Relaxed structures from a DFT study of SiMe3(NHSiMe3) adsorbed on Si(111), with one H on each top Si atom

They can include metastable forms and reference structures, such as a clean host or a free molecule. Learned potentials proposed many of the starting structures, and made any amorphous part.

A slab (C6H37NSi56), relaxed in r2SCAN+rVV10 with the first 27 atoms held:
100
Lattice="11.531 0 0 -5.7655 9.9862 0 0 0 34" pbc="T T F"
H 1.922 1.11 5
H 5.766 1.11 5
H 9.609 1.11 5
H 0 4.438 5
H 3.844 4.438 5
H 7.687 4.438 5
H -1.922 7.767 5
H 1.922 7.767 5
H 5.766 7.767 5
Si 1.922 1.11 6.496
Si 5.766 1.11 6.496
Si 9.609 1.11 6.496
Si 0 4.438 6.496
Si 3.844 4.438 6.496
Si 7.687 4.438 6.496
Si -1.922 7.767 6.496
Si 1.922 7.767 6.496
Si 5.766 7.767 6.496
Si 0 0 7.28
Si 3.844 0 7.28
Si 7.687 0 7.28
Si -1.922 3.329 7.28
Si 1.922 3.329 7.28
Si 5.766 3.329 7.28
Si -3.844 6.657 7.28
Si 0 6.657 7.28
Si 3.844 6.657 7.28
Si 7.688 -0.001 9.632
Si 1.922 3.33 9.625
Si 5.768 3.329 9.629
Si 9.609 3.327 9.628
Si -3.844 6.659 9.627
Si 0.002 6.659 9.631
Si 3.843 6.658 9.631
Si -1.92 9.984 9.63
Si 5.765 9.983 9.63
Si 0.003 2.218 10.407
Si 3.843 2.22 10.406
Si 7.689 2.218 10.421
Si -1.923 5.548 10.408
Si 1.923 5.546 10.42
Si 5.767 5.548 10.414
Si -3.842 8.877 10.419
Si 0.002 8.876 10.425
Si 3.844 8.876 10.424
Si 0.004 2.217 12.753
Si 3.841 2.221 12.752
Si 7.691 2.217 12.774
Si -1.924 5.546 12.756
Si 1.922 5.544 12.774
Si 5.769 5.549 12.764
Si -3.842 8.878 12.773
Si 0.003 8.877 12.781
Si 3.844 8.876 12.779
Si 1.925 1.114 13.529
Si 5.758 1.118 13.524
Si 9.621 1.113 13.53
Si -0.008 4.433 13.518
Si 3.852 4.435 13.525
Si 7.689 4.438 13.529
Si -1.921 7.761 13.528
Si 1.925 7.76 13.541
Si 5.769 7.765 13.535
H 1.927 1.123 15.025
H 9.655 1.134 15.023
H 5.724 1.151 15.016
H -0.04 4.423 15.012
H 3.876 4.423 15.02
H 7.694 4.446 15.025
H -1.926 7.739 15.025
H 1.92 7.737 15.037
H 5.774 7.759 15.031
H 7.603 0.016 16.061
H 1.904 5.119 16.331
H -1.258 9.549 16.642
H 3.87 7.448 17.013
C 7.703 0.278 17.116
H 7.567 1.36 17.203
H 0.092 7.211 17.342
H 8.729 0.046 17.411
C 1.803 4.92 17.401
H 0.813 4.488 17.568
H 2.542 4.159 17.666
C -1.037 9.825 17.677
H 4.594 0.92 17.759
N 0.831 7.611 17.905
C 3.75 7.187 18.068
Si 0.697 9.32 18.156
H 4.528 6.464 18.327
H -1.783 9.345 18.316
Si 2.049 6.48 18.398
H 3.939 8.089 18.656
C 1.033 9.731 19.949
H 6.704 0.82 20.124
C 1.92 6.073 20.22
H 2.046 9.445 20.243
H 2.685 5.351 20.518
H 0.944 5.643 20.456
H 0.336 9.217 20.616
H 2.046 6.963 20.841
